Relaxed point defects in V2O5 (Pnma)

Each is one defect in a periodic cell, named by the atoms that it adds and removes. Nearby atoms may have rearranged, and its site needn't be the most stable one. Unless it was free, the lattice is the bulk crystal's, which may come from another functional.

One interstitial H atom (HO60V24, atomic moments summing to 1 μB), loosely relaxed in r2SCAN+rVV10:
85
Lattice="0 0 9.8471 9.8957 0 0 0 10.6649 0" pbc="T T T"
V 3.686 0.919 0.171
V 3.693 4.447 0.202
V 3.677 8 0.172
O 4.197 9.797 0.302
O 4.256 2.665 0.398
O 4.225 6.218 0.361
O 0.619 2.655 0.458
O 0.621 6.21 0.468
O 0.623 9.77 0.466
V 0.681 0.877 1.079
O 7.073 2.662 1.145
V 0.687 4.434 1.082
O 7.045 6.231 1.134
V 0.687 7.987 1.083
O 7.022 9.765 1.134
O 2.422 0.896 1.428
O 2.411 4.421 1.463
O 2.415 8.001 1.452
O 4.895 0.858 2.428
O 4.895 4.451 2.44
O 4.892 7.991 2.439
O 9.854 0.891 2.503
O 9.841 4.427 2.496
O 9.843 7.99 2.496
O 7.376 0.878 3.457
O 7.368 4.439 3.48
O 7.366 7.956 3.474
V 5.648 0.849 3.839
O 2.107 6.177 3.805
O 2.1 9.77 3.774
V 5.639 4.43 3.855
V 5.639 7.969 3.852
O 2.188 2.678 3.964
O 5.613 2.643 4.445
O 5.579 6.193 4.479
O 5.606 9.743 4.46
O 9.203 2.642 4.561
O 9.185 6.191 4.568
O 9.169 9.743 4.552
V 8.639 0.85 4.74
V 8.638 7.968 4.747
V 8.643 4.426 4.755
V 1.239 6.188 5.146
V 1.238 9.742 5.118
V 1.177 2.63 5.2
O 4.324 0.848 5.316
O 0.685 7.975 5.317
O 4.312 7.974 5.34
O 0.663 0.834 5.36
O 0.686 4.429 5.41
O 4.279 4.418 5.352
V 4.366 2.635 5.955
V 4.256 6.188 5.978
V 4.266 9.755 5.956
O 7.736 0.878 6.055
O 7.746 4.426 6.073
O 7.75 7.988 6.072
O 2.538 6.213 6.389
O 2.541 9.775 6.359
O 2.557 2.521 6.518
H 2.454 2.061 7.405
O 0.088 2.629 7.406
O 5.097 2.629 7.374
O 0.06 6.242 7.412
O 5.01 6.206 7.391
O 0.063 9.761 7.417
O 5.01 9.784 7.375
O 7.496 2.659 8.409
O 7.477 6.215 8.403
O 7.476 9.777 8.401
O 2.792 1.043 8.67
O 2.808 4.404 8.72
O 2.778 7.973 8.704
V 9.203 2.652 8.811
V 9.194 6.215 8.814
V 9.193 9.76 8.817
O 9.248 0.878 9.444
O 9.262 4.43 9.423
O 9.244 7.99 9.447
O 5.63 0.897 9.472
O 5.639 4.437 9.476
O 5.616 8 9.46
V 6.177 6.222 9.643
V 6.169 9.774 9.632
V 6.195 2.668 9.661

One interstitial H atom (HO120V48, charge +1), loosely relaxed in r2SCAN+rVV10:
169
Lattice="-9.8957 0 9.8471 9.8957 0 9.8471 0 10.6649 9.8471" pbc="T T T"
O -0.056 0.903 2.5
O -2.552 0.89 3.468
O -0.69 2.663 4.563
V -1.276 0.865 4.729
V 1.143 2.661 5.232
O 0.659 0.877 5.342
O 4.333 0.895 5.33
O 0.675 4.433 5.4
O -2.164 0.875 6.053
O 2.56 2.498 6.536
H 2.465 2.042 7.437
O -4.875 2.665 7.4
O 0.1 2.651 7.377
O 0.062 6.248 7.383
O -2.394 2.672 8.388
O -2.412 6.237 8.403
O -7.092 0.894 8.727
O 2.799 1.057 8.672
O 2.832 4.403 8.721
V -0.688 2.671 8.785
V -0.693 6.238 8.793
O -0.634 0.896 9.413
O -0.627 4.448 9.399
O -0.63 8.01 9.421
O -4.248 0.894 9.469
O 5.641 0.912 9.483
O -4.251 4.453 9.47
V -3.703 2.673 9.647
V 6.224 2.678 9.689
V -3.707 6.235 9.656
V -6.2 0.895 10.048
V 3.692 0.929 10.022
V 3.699 4.453 10.061
O -5.642 2.673 10.217
O 4.24 6.221 10.215
O 0.617 2.671 10.288
O 4.266 2.67 10.264
O 0.618 6.226 10.297
O 0.628 9.784 10.314
V -9.2 0.896 10.935
V 0.678 0.892 10.906
V 0.678 4.453 10.912
V 0.683 8.006 10.924
O -2.818 2.674 10.972
O 7.103 2.67 11.019
O -2.83 6.238 10.986
O -7.478 0.907 11.32
O 2.417 0.894 11.269
O 2.401 4.441 11.305
O 2.407 7.996 11.305
O -4.989 0.886 12.275
O -0.054 0.893 12.326
O 4.862 0.874 12.302
O -0.076 4.446 12.321
O 4.869 4.448 12.303
O -5.004 4.45 12.288
O -0.071 7.999 12.334
O 4.882 7.983 12.294
O -2.521 0.88 13.304
O 7.35 4.433 13.327
O -2.543 4.461 13.31
O -2.557 7.982 13.33
O 2.135 2.662 13.645
O 2.132 6.216 13.644
O 2.1 9.775 13.642
V -4.237 0.87 13.684
V 5.618 0.882 13.71
V 5.621 4.438 13.713
V -4.257 4.453 13.7
O -7.789 6.19 13.676
V -4.276 7.997 13.718
V 5.633 7.985 13.704
O -7.71 2.693 13.869
O -4.283 2.666 14.318
O 5.562 2.661 14.324
O -4.35 6.208 14.339
O 5.57 6.215 14.333
O -4.332 9.771 14.336
O -0.702 2.666 14.4
O -0.699 6.218 14.405
O -0.716 9.767 14.403
V -1.247 0.888 14.585
V -1.252 4.44 14.578
V 8.623 4.452 14.587
V -1.263 7.985 14.583
V 1.253 2.666 14.973
V -8.663 6.224 15.009
V 1.252 6.213 14.973
V 1.236 9.759 14.982
O 0.696 0.888 15.155
O 4.315 0.885 15.22
O -5.624 4.411 15.217
O 0.696 4.441 15.151
O 4.317 4.44 15.219
O -5.585 7.991 15.234
O 0.7 7.996 15.163
O 4.313 7.999 15.212
V -5.561 2.664 15.783
V 4.26 2.662 15.841
V -5.647 6.222 15.846
V 4.259 6.216 15.839
V -5.64 9.778 15.847
V 4.267 9.772 15.816
O -2.149 0.893 15.9
O -2.146 4.437 15.898
O 7.734 4.445 15.91
O -2.14 7.984 15.914
O 7.756 8.006 15.907
O 2.541 2.665 16.232
O 2.54 6.216 16.231
O 2.548 9.824 16.219
O -7.36 6.205 16.257
O -4.806 2.639 17.181
O 0.076 2.671 17.239
O -4.873 6.207 17.243
O 0.074 6.215 17.241
O 5.016 6.225 17.246
O 0.073 9.772 17.233
O 5.025 9.792 17.222
O -4.881 9.778 17.253
O -2.405 9.778 18.244
O -2.397 2.675 18.274
O -2.4 6.217 18.26
O 7.49 9.797 18.26
O 2.791 7.986 18.55
O 2.801 4.447 18.569
O -7.087 8.012 18.564
V -0.689 9.772 18.64
V -0.67 2.672 18.653
V -0.678 6.218 18.651
V 9.214 9.79 18.651
O -0.618 0.897 19.275
O -4.244 4.441 19.34
O -0.616 4.447 19.277
O -4.251 7.999 19.325
O -0.624 8 19.267
O 5.631 8.017 19.326
V -3.693 6.225 19.509
V -3.699 9.779 19.501
V 6.19 9.791 19.498
V 3.694 4.451 19.89
V -6.204 8.007 19.891
V 3.683 8.01 19.871
O 4.21 9.812 20.001
O 4.237 6.233 20.061
O -5.649 9.781 20.07
O 0.623 9.786 20.143
O 0.638 2.672 20.157
O 0.63 6.226 20.164
V 0.697 4.446 20.784
O -2.821 6.226 20.843
V 0.687 8.002 20.77
O -2.818 9.777 20.829
O 7.048 9.789 20.842
O 2.412 8.021 21.145
O 2.419 4.439 21.164
O -0.049 4.437 22.199
O -0.06 8.005 22.184
O 4.869 8.009 22.156
O -2.54 7.985 23.169
O 2.136 9.779 23.497
O -4.318 9.769 24.158
O -0.702 6.212 24.264
O -0.699 9.774 24.256
V -1.255 8.001 24.428
V 1.252 9.78 24.823
O 0.701 7.995 25.006
O 2.536 9.776 26.085
O 0.069 9.788 27.087

One interstitial H atom (HO60V24, charge +1), loosely relaxed in HSE06:
85
Lattice="0 0 9.8471 9.8957 0 0 0 10.6649 0" pbc="T T T"
V 3.691 0.933 0.101
V 3.679 8.006 0.109
V 3.71 4.448 0.16
O 4.19 9.812 0.247
O 4.221 6.22 0.316
O 4.266 2.663 0.377
O 0.627 2.657 0.454
O 0.615 6.21 0.472
O 0.617 9.775 0.466
V 0.7 0.88 1.051
V 0.702 4.436 1.065
V 0.696 7.989 1.063
O 7.038 2.659 1.2
O 6.986 6.238 1.182
O 6.954 9.767 1.173
O 2.448 0.896 1.35
O 2.426 4.425 1.399
O 2.425 8.003 1.376
O 0.001 0.89 2.461
O 4.919 0.861 2.461
O 4.921 4.43 2.471
O 9.88 4.422 2.467
O 4.91 7.978 2.483
O 9.876 7.987 2.465
O 7.381 0.865 3.501
O 7.37 4.433 3.524
O 7.361 7.955 3.544
V 5.66 0.85 3.847
O 2.032 6.166 3.795
O 2.03 9.768 3.762
V 5.649 4.427 3.865
V 5.637 7.969 3.877
O 2.097 2.675 3.96
O 5.61 2.645 4.46
O 5.542 6.181 4.484
O 5.568 9.751 4.461
O 9.197 2.645 4.58
O 9.186 6.184 4.614
O 9.174 9.748 4.594
V 8.631 0.848 4.774
V 8.63 4.425 4.789
V 8.64 7.97 4.789
V 1.219 6.2 5.134
V 1.221 9.747 5.104
V 1.139 2.643 5.202
O 0.656 0.863 5.342
O 4.334 0.881 5.31
O 4.277 4.386 5.345
O 0.699 7.976 5.313
O 0.679 4.405 5.407
O 4.315 7.977 5.357
V 4.34 2.647 5.909
V 4.253 9.759 5.936
V 4.241 6.203 5.958
O 7.757 0.863 6.077
O 7.761 4.411 6.095
O 7.795 7.977 6.109
O 2.534 6.187 6.346
O 2.539 9.796 6.313
O 2.562 2.476 6.491
O 5.108 2.635 7.273
O 4.999 6.184 7.334
O 4.998 9.791 7.32
H 2.48 2.013 7.372
O 0.068 2.638 7.436
O 0.038 6.218 7.45
O 0.043 9.766 7.453
O 7.505 2.661 8.48
O 7.481 6.212 8.476
O 7.48 9.783 8.47
O 2.829 1.094 8.607
O 2.822 7.98 8.643
O 2.879 4.389 8.674
V 9.212 2.658 8.833
V 9.197 6.214 8.841
V 9.195 9.766 8.84
O 9.272 0.885 9.448
O 9.284 4.431 9.436
O 9.267 7.993 9.448
O 5.635 0.908 9.481
O 5.653 4.435 9.506
O 5.615 8.005 9.47
V 6.206 2.669 9.72
V 6.172 6.228 9.69
V 6.159 9.779 9.669

One interstitial H atom (HO60V24, atomic moments summing to 0.9 μB), loosely relaxed in HSE06:
85
Lattice="0 0 9.8471 9.8957 0 0 0 10.6649 0" pbc="T T T"
V 3.68 0.914 0.12
V 3.672 7.998 0.122
V 3.694 4.445 0.164
O 4.213 6.218 0.332
O 4.185 9.79 0.273
O 4.236 2.66 0.361
O 0.619 2.655 0.467
O 0.606 6.211 0.474
O 0.607 9.771 0.472
V 0.692 0.878 1.064
O 6.99 2.652 1.123
V 0.693 4.436 1.07
V 0.69 7.988 1.067
O 6.987 6.232 1.168
O 6.957 9.765 1.16
O 2.431 0.881 1.378
O 2.415 4.43 1.411
O 2.416 7.997 1.391
O 4.921 0.864 2.487
O 9.883 0.887 2.469
O 4.918 4.423 2.483
O 9.862 4.424 2.465
O 4.927 7.988 2.465
O 9.868 7.986 2.466
O 7.393 0.854 3.533
O 7.388 7.967 3.533
O 7.38 4.44 3.555
O 2.05 9.77 3.737
O 2.041 6.17 3.757
V 5.658 0.862 3.879
O 2.106 2.688 3.914
V 5.64 4.426 3.884
V 5.656 7.977 3.862
O 5.651 2.646 4.474
O 5.594 6.205 4.469
O 5.613 9.74 4.468
O 9.201 2.647 4.608
O 9.188 6.193 4.616
O 9.186 9.753 4.6
V 8.644 0.856 4.793
V 8.637 4.429 4.807
V 8.649 7.975 4.79
V 1.233 6.201 5.103
V 1.238 9.752 5.081
V 1.182 2.651 5.18
O 4.347 0.833 5.321
O 0.68 0.861 5.322
O 4.301 4.444 5.317
O 0.697 7.979 5.285
O 4.32 7.976 5.306
O 0.687 4.422 5.377
V 4.257 6.188 5.925
V 4.268 9.753 5.92
V 4.438 2.637 6.004
O 7.786 0.86 6.108
O 7.785 4.42 6.126
O 7.8 7.983 6.11
O 2.533 6.225 6.31
O 2.538 9.755 6.292
O 2.524 2.526 6.457
H 2.375 2.077 7.31
O 5 6.194 7.315
O 5 9.752 7.318
O 5.128 2.663 7.436
O 0.077 2.634 7.452
O 0.043 6.221 7.465
O 0.046 9.766 7.471
O 7.516 2.658 8.443
O 7.471 6.211 8.466
O 7.47 9.778 8.462
O 2.805 1.021 8.644
O 2.843 4.413 8.689
O 2.803 7.973 8.662
V 9.206 2.655 8.838
V 9.185 6.213 8.846
V 9.182 9.765 8.849
O 9.272 4.431 9.442
O 5.612 0.884 9.469
O 9.26 0.882 9.458
O 5.629 4.445 9.493
O 5.607 7.996 9.465
O 9.25 7.991 9.458
V 6.165 2.663 9.634
V 6.161 6.221 9.681
V 6.147 9.771 9.663

One interstitial Li atom (LiO120V48, charge +1), relaxed in r2SCAN+rVV10:
169
Lattice="-9.8957 0 9.8471 9.8957 0 9.8471 0 10.6649 9.8471" pbc="T T T"
O -0.03 0.911 2.455
O -2.522 0.895 3.476
O -0.671 2.667 4.567
V -1.246 0.893 4.74
V 1.265 2.667 5.179
O 0.713 0.902 5.318
O 0.713 4.432 5.318
O 4.339 0.903 5.44
O -2.129 0.891 6.067
O 2.529 2.667 6.444
O -4.873 2.666 7.389
O 0.077 2.667 7.375
O 0.065 6.218 7.384
O 4.999 2.667 7.504
O -2.4 2.667 8.386
O -2.408 6.219 8.41
O -7.106 0.842 8.608
O 2.819 0.886 8.733
O 2.819 4.448 8.733
V -0.676 2.666 8.787
V -0.683 6.219 8.795
O -4.273 0.892 9.435
O -0.625 0.893 9.411
O -4.274 4.441 9.434
O -0.625 4.44 9.411
O -0.623 7.999 9.416
O 5.651 0.884 9.497
V -3.704 2.666 9.615
V 6.195 2.667 9.674
V -3.703 6.221 9.652
V -6.204 0.863 9.919
V 3.7 0.89 10.063
V 3.7 4.444 10.063
O -5.673 2.666 10.174
O 4.251 2.667 10.248
O 4.251 6.225 10.242
O 0.635 2.667 10.292
O 0.633 6.22 10.297
O 0.653 9.785 10.285
V -9.21 0.889 10.875
V 0.692 0.892 10.918
V 0.692 4.441 10.918
V 0.694 7.995 10.913
O -2.849 2.667 10.959
O 7.095 2.666 10.99
O -2.842 6.188 10.992
O -7.457 1.025 11.226
O 2.41 0.888 11.318
O 2.41 4.445 11.318
O 2.412 8.004 11.31
Li -6.515 2.668 12.184
O -0.068 0.891 12.324
O 4.894 0.886 12.302
O -0.068 4.443 12.324
O 4.894 4.448 12.302
O -0.064 8.006 12.319
O 4.887 8.02 12.306
O -5.075 1.087 12.431
O -5.075 4.248 12.431
O -2.542 0.906 13.332
O -2.541 4.427 13.332
O 7.374 4.439 13.323
O -2.533 7.987 13.322
O 2.144 2.666 13.631
O -7.752 6.188 13.636
O 2.147 6.224 13.626
O 2.145 9.811 13.636
V 5.648 0.887 13.71
O -7.691 2.667 13.709
V 5.648 4.447 13.71
V -4.253 7.989 13.714
V 5.643 8.01 13.714
V -4.233 0.92 13.796
V -4.233 4.414 13.797
O 5.587 2.667 14.327
O -4.324 6.201 14.343
O 5.586 6.229 14.325
O -4.309 9.77 14.325
O -0.69 2.667 14.4
O -0.689 6.225 14.393
O -0.684 9.788 14.395
O -4.232 2.667 14.504
V -1.228 0.885 14.583
V -1.228 4.448 14.584
V 8.65 4.44 14.587
V -1.238 8.005 14.575
V 1.262 2.667 14.959
V -8.634 6.218 14.964
V 1.263 6.226 14.953
V 1.262 9.781 14.964
O 0.711 0.886 15.142
O 0.712 4.448 15.142
O 0.715 8.007 15.132
O 4.329 0.887 15.208
O 4.329 4.446 15.207
O -5.568 7.994 15.213
O 4.327 8.004 15.212
O -5.556 4.431 15.288
V 4.27 2.666 15.824
V 4.268 6.223 15.827
V -5.627 9.774 15.827
O -2.117 0.878 15.908
V -5.626 2.667 15.932
O 7.767 4.442 15.914
O -2.116 4.456 15.908
V -5.632 6.23 15.858
O -2.118 8.009 15.904
O 7.777 7.99 15.904
V 4.263 9.768 15.857
O 2.549 2.666 16.216
O -7.356 6.221 16.23
O 2.547 6.234 16.213
O 2.54 9.778 16.23
O 0.05 2.667 17.207
O 0.062 6.232 17.219
O 5.018 6.228 17.239
O -4.877 9.77 17.239
O 0.066 9.779 17.231
O -4.888 6.248 17.273
O 5.008 9.75 17.272
O -2.425 2.667 18.243
O 7.484 9.765 18.249
O -2.412 6.232 18.25
O -2.407 9.779 18.257
O 2.789 4.492 18.455
V -0.706 2.666 18.616
V -0.689 6.228 18.63
O -7.083 7.989 18.568
O 2.812 8.011 18.568
V -0.682 9.778 18.642
V 9.207 9.769 18.629
O -0.636 0.884 19.247
O -0.636 4.449 19.248
O -4.244 4.449 19.346
O -4.254 8.008 19.34
O -0.623 7.998 19.263
O 5.641 7.99 19.339
V -3.695 6.225 19.516
V -3.702 9.778 19.499
V 6.201 9.774 19.514
V 3.692 4.47 19.765
V -6.202 7.989 19.896
V 3.693 8.01 19.896
O 0.604 2.666 20.103
O 0.654 6.213 20.132
O 4.222 6.207 20.069
O -5.672 9.792 20.07
O 0.633 9.778 20.145
O 4.25 9.774 20.088
V 0.686 4.444 20.723
O -2.805 6.231 20.839
V 0.693 8.003 20.76
O -2.841 9.81 20.839
O 7.09 9.767 20.837
O 2.438 4.307 21.073
O 2.412 7.994 21.158
O -0.03 4.422 22.15
O -0.064 7.992 22.167
O 4.887 7.979 22.153
O -2.533 8.012 23.169
O 2.146 9.774 23.474
O -0.684 6.211 24.242
O -4.325 9.798 24.189
O -0.689 9.773 24.24
V -1.239 7.993 24.422
V 1.263 9.773 24.801
O 0.714 7.991 24.98
O 2.547 9.764 26.061
O 0.062 9.765 27.065

One interstitial Li atom (LiO60V24, charge +1), loosely relaxed in HSE06:
85
Lattice="0 0 9.8471 9.8957 0 0 0 10.6649 0" pbc="T T T"
V 3.704 0.857 0.043
V 3.704 4.473 0.042
V 3.697 7.998 0.176
O 4.218 2.664 0.302
O 0.587 2.663 0.395
O 0.65 6.208 0.426
O 4.216 6.207 0.371
O 0.649 9.783 0.427
O 4.217 9.787 0.372
V 0.69 0.888 1.001
V 0.691 4.438 1.001
V 0.702 7.995 1.036
O 6.987 2.665 1.146
O 6.999 6.182 1.192
O 6.999 9.811 1.193
O 2.437 1.026 1.319
O 2.437 4.3 1.319
O 2.414 7.996 1.416
Li 3.384 2.665 2.33
O 9.88 0.906 2.405
O 9.881 4.42 2.406
O 9.838 7.995 2.413
O 4.907 7.996 2.503
O 4.845 1.085 2.631
O 4.846 4.244 2.631
O 7.374 0.91 3.541
O 7.374 4.417 3.542
O 7.367 7.996 3.539
O 2.103 6.178 3.724
O 2.104 9.816 3.725
O 2.165 2.664 3.813
V 5.651 7.997 3.889
V 5.679 0.915 3.971
V 5.679 4.413 3.971
O 5.569 6.203 4.49
O 5.568 9.79 4.489
O 9.227 2.664 4.593
O 9.218 6.209 4.555
O 9.218 9.782 4.554
O 5.667 2.664 4.663
V 8.679 0.885 4.775
V 8.68 4.442 4.776
V 8.682 7.996 4.752
V 1.267 2.664 5.13
V 1.264 6.217 5.05
V 1.264 9.776 5.05
O 0.737 7.996 5.224
O 0.728 0.895 5.281
O 0.729 4.432 5.282
O 4.365 0.898 5.439
O 4.365 4.429 5.438
O 4.348 7.996 5.354
V 4.267 6.23 5.978
V 4.266 9.762 5.978
O 7.833 0.867 6.096
V 4.276 2.664 6.055
O 7.832 4.459 6.097
O 7.865 7.996 6.091
O 2.544 6.233 6.296
O 2.543 9.759 6.297
O 2.536 2.663 6.368
O 0.042 2.664 7.391
O 0.038 6.227 7.409
O 4.99 6.262 7.377
O 4.989 9.729 7.377
O 0.038 9.763 7.408
O 4.985 2.665 7.457
O 7.474 2.663 8.436
O 7.48 6.238 8.479
O 7.48 9.754 8.48
O 2.855 0.814 8.573
O 2.854 4.517 8.573
O 2.859 7.999 8.698
V 9.191 2.663 8.779
V 9.208 6.224 8.804
V 9.208 9.767 8.803
O 9.27 0.882 9.392
O 9.269 4.445 9.393
O 9.294 7.996 9.417
O 5.627 0.881 9.463
O 5.627 4.447 9.463
O 5.635 7.997 9.541
V 6.169 2.664 9.656
V 6.184 6.221 9.701
V 6.184 9.773 9.702

One interstitial Li atom (LiO60V24, atomic moments summing to 0.9 μB), loosely relaxed in HSE06:
85
Lattice="0 0 9.8471 9.8957 0 0 0 10.6649 0" pbc="T T T"
V 3.711 4.477 0.046
V 3.653 0.866 0.056
V 3.705 8.005 0.157
O 4.219 2.688 0.317
O 0.603 2.713 0.395
O 0.653 6.209 0.384
O 4.246 6.208 0.366
O 0.637 9.733 0.426
O 4.232 9.761 0.356
V 0.688 4.444 0.99
V 0.698 8.003 1.021
V 0.588 0.899 1.097
O 6.979 2.667 1.172
O 7.016 6.179 1.203
O 6.977 9.808 1.235
O 2.461 0.984 1.3
O 2.447 4.348 1.321
O 2.422 7.963 1.389
Li 3.334 2.639 2.251
O 9.886 4.444 2.405
O 9.854 7.981 2.417
O 9.82 0.914 2.549
O 4.908 7.987 2.506
O 4.828 1.103 2.638
O 4.846 4.24 2.636
O 7.35 0.913 3.51
O 7.375 4.418 3.53
O 7.37 7.994 3.528
O 2.126 6.178 3.744
O 2.132 9.806 3.741
O 2.168 2.67 3.801
V 5.655 7.996 3.887
V 5.673 0.918 3.968
V 5.685 4.41 3.971
O 5.573 6.201 4.488
O 9.229 6.21 4.544
O 5.562 9.79 4.481
O 9.236 9.773 4.541
O 9.238 2.674 4.587
V 8.705 0.885 4.7
O 5.681 2.665 4.674
V 8.696 7.997 4.732
V 8.689 4.444 4.76
V 1.274 2.664 5.119
V 1.271 6.216 5.06
V 1.274 9.777 5.055
O 0.747 7.994 5.226
O 0.745 0.896 5.279
O 0.735 4.434 5.282
O 4.345 7.994 5.348
O 4.363 0.9 5.443
O 4.368 4.428 5.439
O 7.863 0.864 6.028
V 4.266 6.229 5.974
V 4.264 9.762 5.976
V 4.28 2.663 6.056
O 7.836 4.464 6.077
O 7.876 7.998 6.069
O 2.547 6.229 6.31
O 2.544 9.753 6.309
O 2.538 2.673 6.357
O 0.039 2.657 7.402
O 0.029 6.225 7.386
O 4.998 6.266 7.365
O 4.999 9.724 7.364
O 0.027 9.773 7.419
O 4.983 2.663 7.461
O 7.472 2.673 8.46
O 7.47 6.231 8.471
O 7.474 9.752 8.513
O 2.83 0.824 8.563
O 2.872 4.514 8.567
O 2.878 7.993 8.669
V 9.2 2.657 8.8
V 9.202 6.223 8.788
V 9.211 9.773 8.825
O 9.232 0.885 9.406
O 9.242 4.457 9.392
O 9.262 7.979 9.41
O 5.629 0.884 9.495
O 5.639 4.449 9.465
O 5.656 7.989 9.541
V 6.168 2.655 9.675
V 6.194 6.218 9.713
V 6.176 9.778 9.732

One interstitial F atom (FO60V24, charge -1), loosely relaxed in r2SCAN+rVV10:
85
Lattice="0 0 9.8471 9.8957 0 0 0 10.6649 0" pbc="T T T"
V 3.637 0.889 0.05
V 3.64 4.438 0.13
V 3.637 8.003 0.13
O 4.204 2.678 0.301
O 4.174 6.22 0.338
O 4.199 9.765 0.298
O 0.487 2.646 0.535
O 0.613 6.223 0.517
O 0.496 9.798 0.529
F 8.519 0.881 1.002
O 2.285 0.89 1.126
V 0.643 4.435 1.107
O 6.953 6.225 1.143
V 0.646 8.014 1.107
V 0.428 0.892 1.23
O 6.863 2.832 1.252
O 6.854 9.608 1.254
O 2.382 4.392 1.423
O 2.385 8.046 1.427
O 4.877 0.888 2.476
O 9.829 4.449 2.546
O 4.865 4.458 2.465
O 4.865 7.986 2.467
O 9.829 8 2.544
O 0.296 0.892 2.825
O 7.389 0.89 3.518
O 7.36 4.45 3.472
O 7.361 7.992 3.471
O 2.197 6.222 3.77
V 5.649 0.889 3.871
O 2.155 2.584 3.903
V 5.637 4.446 3.862
V 5.639 7.998 3.863
O 2.155 9.859 3.901
O 5.581 2.667 4.483
O 5.581 6.221 4.487
O 9.208 6.222 4.547
O 5.582 9.776 4.485
O 9.201 2.662 4.606
O 9.201 9.783 4.606
V 8.654 4.447 4.724
V 8.654 7.997 4.724
V 8.653 0.89 4.801
V 1.273 6.222 5.074
V 1.252 2.661 5.218
O 0.729 4.459 5.239
O 0.729 7.985 5.239
V 1.252 9.783 5.217
O 4.31 0.889 5.366
O 4.314 4.442 5.356
O 4.316 8.001 5.358
O 0.683 0.889 5.503
V 4.27 2.666 5.99
O 7.756 4.474 6.044
V 4.249 6.221 5.969
O 7.755 7.971 6.043
V 4.271 9.777 5.991
O 7.743 0.89 6.112
O 2.564 2.715 6.449
O 2.532 6.222 6.364
O 2.565 9.729 6.448
O 0.053 3.031 7.286
O 0.05 9.415 7.288
O 5.089 2.664 7.363
O 0.076 6.222 7.43
O 5.005 6.22 7.377
O 5.088 9.78 7.364
O 2.984 0.892 8.444
O 7.482 6.225 8.425
O 7.556 2.628 8.527
O 7.555 9.813 8.53
O 9.749 0.891 8.745
V 9.301 2.646 8.708
O 2.729 4.452 8.668
O 2.719 7.987 8.672
V 9.301 9.799 8.711
V 9.208 6.223 8.837
O 5.58 4.456 9.388
O 5.574 7.987 9.386
O 5.67 0.889 9.538
O 9.27 4.457 9.462
O 9.27 7.989 9.463
V 6.141 6.223 9.616
V 6.162 2.686 9.684
V 6.159 9.759 9.684

One interstitial F atom (FO60V24, charge +1), loosely relaxed in r2SCAN+rVV10:
85
Lattice="0 0 9.8471 9.8957 0 0 0 10.6649 0" pbc="T T T"
V 3.695 4.459 0.226
V 3.675 8.01 0.187
O 4.208 9.866 0.219
O 4.247 2.645 0.354
O 0.663 2.681 0.401
O 4.221 6.238 0.422
O 0.634 9.776 0.45
O 0.648 6.233 0.455
V 0.757 0.894 0.996
V 0.685 4.455 1.064
V 0.686 8.004 1.079
O 2.547 0.974 1.223
O 7.087 6.261 1.22
O 7.103 9.747 1.2
O 7.135 2.695 1.272
O 2.408 4.424 1.468
O 2.421 8.069 1.457
O 0.096 0.895 2.445
O 4.881 0.835 2.503
O 9.807 4.435 2.461
O 4.866 8.003 2.477
O 9.83 8.007 2.487
O 4.819 4.367 2.567
O 7.356 0.872 3.506
O 7.317 4.402 3.477
O 7.324 7.966 3.517
O 1.998 2.633 3.664
O 2.073 6.227 3.768
O 2.094 9.776 3.795
V 5.627 0.821 3.902
V 5.627 4.385 3.947
V 5.602 7.948 3.894
O 9.13 2.651 4.54
O 5.525 6.169 4.528
O 5.556 9.723 4.532
O 5.508 2.595 4.578
O 9.151 6.216 4.559
O 9.162 9.769 4.579
V 8.6 4.453 4.746
V 8.599 0.869 4.79
V 8.61 7.995 4.773
V 1.145 2.655 5.004
V 1.214 6.211 5.109
V 1.219 9.764 5.126
O 4.237 0.838 5.343
O 0.673 0.889 5.315
O 0.633 4.431 5.264
O 0.677 7.982 5.318
O 4.246 7.938 5.37
O 4.444 4.347 5.578
V 4.187 2.547 6.034
V 4.215 9.686 5.993
O 7.7 0.884 6.106
O 7.703 4.443 6.065
V 4.242 6.17 6.05
O 7.735 7.993 6.104
O 2.506 2.78 6.234
O 2.512 6.115 6.362
O 2.497 9.751 6.39
O 0.038 2.668 7.377
O 0.02 6.227 7.389
O 4.995 9.686 7.385
O 0.021 9.77 7.389
O 4.958 6.273 7.474
O 5.045 2.564 7.615
O 4.066 1.566 7.847
O 7.464 9.792 8.445
O 7.476 2.695 8.496
O 7.456 6.228 8.47
F 2.298 0.488 8.717
O 2.837 4.448 8.728
O 2.787 7.957 8.714
V 9.215 2.677 8.805
V 9.193 6.231 8.813
V 9.197 9.779 8.814
O 9.26 0.896 9.436
O 9.266 4.458 9.424
O 9.25 8.006 9.44
O 5.702 0.916 9.628
O 5.659 4.463 9.606
O 5.624 8.025 9.557
V 3.702 0.93 9.732
V 6.197 6.249 9.747
V 6.219 9.782 9.721
V 6.246 2.703 9.799
